Relaxed crystal structures

B2O3 (R-3c), relaxed in r2SCAN:
{"group": "R-3c", "cell": {"a": 4.363, "c": 18.547}, "sites": [["B", "12c", 0, 0, 0.4156], ["O", "18e", 0.3787, 0, 0.25]]}

B2O3 (Cc), relaxed in r2SCAN:
{"group": "Cc", "cell": {"a": 4.41, "b": 7.834, "c": 4.306, "beta": 107.87}, "sites": [["B", "4a", 0.0347, 0.4148, 0.0056], ["B", "4a", 0, 0.7502, 0], ["O", "4a", 0.4394, 0.0781, 0.1383], ["O", "4a", 0.3644, 0.7764, 0.1312], ["O", "4a", 0.3602, 0.3832, 0.1124]]}

B2O3 (Pbcn), relaxed in r2SCAN:
{"group": "Pbcn", "cell": {"a": 7.839, "b": 4.616, "c": 4.135}, "sites": [["B", "8d", 0.165, 0.1583, 0.1963], ["O", "4c", 0, 0.2458, 0.25], ["O", "8d", 0.2901, 0.3705, 0.3451]]}
